Relaxed structures: CdSe0.875Te0.125/Cd0.3125Mg0.6875S0.9375Se0.0625 on Zn0.375Cd0.625Se(110)

Each layer is strained to the substrate's lattice, and an alloy is one quasirandom cell.

Bulk CdSe0.875Te0.125, strained in its (110) plane (16 Cd, 14 Se and 2 Te atoms), relaxed in r2SCAN+rVV10:
32
Lattice="8.4004 0 0 0 11.88 0 0 0 9.0824" pbc="T T T"
Cd 0.017 0.064 1.137
Cd 0.008 5.997 1.136
Cd 4.192 5.963 1.133
Se 2.085 4.419 1.153
Se 6.316 4.421 1.154
Se 2.075 10.302 1.151
Se 6.329 10.331 1.151
Cd 4.189 11.85 1.236
Cd 6.306 8.842 3.305
Se 0.015 1.452 3.391
Se 4.187 1.488 3.382
Cd 6.318 3.034 3.409
Cd 2.084 3.063 3.405
Se 0.028 7.329 3.391
Se 4.173 7.327 3.39
Cd 2.094 8.938 3.409
Cd 4.112 0.055 5.569
Cd 0.08 0.142 5.682
Se 2.085 4.442 5.657
Se 6.316 4.431 5.658
Cd 4.206 5.998 5.679
Cd 8.394 6.031 5.676
Se 2.071 10.302 5.664
Te 6.322 10.293 5.66
Cd 2.019 3.141 7.945
Cd 6.382 3.114 7.944
Cd 2.108 8.968 7.948
Te 4.188 1.442 7.964
Se 0.014 1.456 7.968
Se 4.174 7.335 7.963
Se 0.026 7.351 7.962
Cd 6.292 8.879 8.047

Bulk Cd0.3125Mg0.6875S0.9375Se0.0625, strained in its (110) plane (5 Cd, 11 Mg, 15 S and 1 Se atoms), relaxed in r2SCAN+rVV10:
32
Lattice="8.4004 0 0 0 11.88 0 0 0 7.855" pbc="T T T"
S 6.3 4.564 0.921
S 2.103 4.499 0.987
Mg 0.021 5.905 0.991
Mg 4.18 5.907 0.99
S 2.161 10.37 0.972
S 6.24 10.422 1.038
Cd 0.019 11.805 0.973
Mg 4.176 11.845 0.973
S 4.126 1.517 2.885
S 0.069 1.563 2.936
Cd 6.288 2.926 2.895
Mg 2.109 2.984 2.941
S 0.011 7.461 2.928
S 4.189 7.454 2.931
Mg 2.102 8.847 2.917
Mg 6.297 8.835 2.937
S 2.104 4.494 4.906
Mg 0.083 5.97 4.907
Mg 4.117 5.969 4.905
S 2.101 10.319 4.9
S 6.303 10.37 4.864
Cd 0.016 11.834 4.918
Cd 4.188 11.841 4.917
Se 6.297 4.567 4.963
S 0.014 1.601 6.883
S 4.189 1.556 6.932
Mg 6.296 2.92 6.932
Mg 2.11 2.981 6.878
S 0.076 7.425 6.896
S 4.122 7.414 6.891
Cd 6.294 8.813 6.893
Mg 2.105 8.866 6.88

A superlattice of the two layers (42 Cd, 22 Mg, 30 S, 30 Se and 4 Te atoms), relaxed in r2SCAN:
128
Lattice="8.4004 0 0 0 11.88 0 0 0 33.8749" pbc="T T T"
Cd 4.177 0.094 1.106
Se 2.104 4.349 1.067
Se 6.3 4.378 1.145
Cd 0.017 5.944 1.057
Cd 4.186 5.955 1.094
Se 2.101 10.348 1.111
Se 6.303 10.404 1.098
Cd 0.028 0.099 1.159
Cd 6.307 8.874 3.238
Se 4.188 1.513 3.334
Se 0.03 7.34 3.299
Se 4.173 7.347 3.342
Se 0.02 1.489 3.411
Cd 2.092 3.107 3.392
Cd 6.315 3.07 3.44
Cd 2.095 8.971 3.368
Cd 4.12 0.063 5.512
Se 2.084 4.491 5.64
Cd 8.398 6.091 5.626
Se 2.073 10.315 5.638
Te 6.326 10.291 5.626
Cd 0.077 0.151 5.684
Se 6.321 4.486 5.663
Cd 4.207 6.045 5.651
Te 4.19 1.454 7.919
Cd 6.376 3.141 7.934
Cd 2.031 3.17 7.925
Se 0.028 7.382 7.939
Se 4.174 7.364 7.949
Cd 2.111 8.997 7.936
Se 0.016 1.49 7.954
Cd 6.292 8.907 8.04
Cd 0.016 0.09 10.2
Se 2.086 4.438 10.23
Se 6.315 4.459 10.22
Cd 0.015 6.027 10.203
Cd 4.185 5.993 10.206
Se 2.077 10.333 10.223
Se 6.327 10.36 10.231
Cd 4.188 0.005 10.298
Cd 6.313 8.879 12.4
Se 0.014 1.483 12.452
Se 4.187 1.517 12.452
Cd 2.083 3.095 12.502
Cd 6.318 3.065 12.471
Se 0.033 7.358 12.47
Se 4.172 7.37 12.46
Cd 2.091 8.978 12.492
Cd 4.122 0.105 14.656
Cd 0.071 0.18 14.744
Se 6.316 4.473 14.71
Cd 4.2 6.034 14.744
Se 2.083 4.467 14.766
Cd 8.399 6.075 14.771
Se 2.075 10.343 14.753
Te 6.321 10.311 14.78
Se 0.016 1.527 17.009
Cd 6.357 3.179 17.011
Cd 2.115 8.979 17.025
Te 4.19 1.453 17.082
Cd 2.049 3.207 17.099
Se 0.029 7.348 17.091
Se 4.166 7.313 17.062
Cd 6.281 8.88 17.173
S 6.311 4.621 19.118
Cd 0.006 11.785 19.113
Mg 0.014 5.912 19.22
Mg 4.184 5.891 19.198
S 2.136 10.34 19.194
S 2.088 4.573 19.255
S 6.264 10.354 19.255
Mg 4.19 11.686 19.301
Cd 6.283 2.898 21.025
S 0.066 1.542 21.079
S 4.121 1.49 21.082
Mg 2.103 2.953 21.11
S 0.011 7.443 21.148
S 4.186 7.438 21.126
Mg 2.095 8.811 21.113
Mg 6.302 8.787 21.145
S 6.299 10.349 23.046
S 2.104 4.453 23.087
Se 6.291 4.528 23.125
Mg 0.083 5.922 23.093
Mg 4.112 5.93 23.08
S 2.098 10.291 23.093
Cd 0.016 11.819 23.081
Cd 4.182 11.82 23.128
S 4.189 1.538 25.133
S 0.011 1.581 25.06
Mg 6.291 2.904 25.113
Mg 2.108 2.955 25.063
S 0.078 7.386 25.073
S 4.116 7.376 25.066
Mg 2.103 8.834 25.072
Cd 6.293 8.776 25.066
S 2.101 4.477 27.013
S 6.299 4.534 26.964
Mg 0.015 5.875 27.019
Mg 4.184 5.875 27.02
S 2.166 10.341 27.013
Cd 0.021 11.785 27.014
Mg 4.183 11.816 27.013
S 6.24 10.391 27.062
S 4.121 1.495 28.912
S 0.013 7.428 28.949
Mg 6.295 8.795 28.945
S 0.074 1.54 28.987
Cd 6.286 2.904 28.952
Mg 2.11 2.963 28.956
S 4.19 7.414 28.962
Mg 2.108 8.815 28.952
S 6.301 10.346 30.848
S 2.103 4.468 30.919
Mg 0.085 5.932 30.921
Mg 4.117 5.932 30.94
S 2.1 10.281 30.936
Cd 4.183 11.793 30.934
Se 6.3 4.542 31.036
Cd 0.017 11.791 30.971
Mg 2.1 2.9 32.836
S 0.014 1.561 32.935
S 4.188 1.564 32.892
S 0.077 7.432 32.862
S 4.124 7.431 32.884
Mg 2.1 8.833 32.914
Cd 6.3 8.794 32.873
Mg 6.301 2.847 32.962
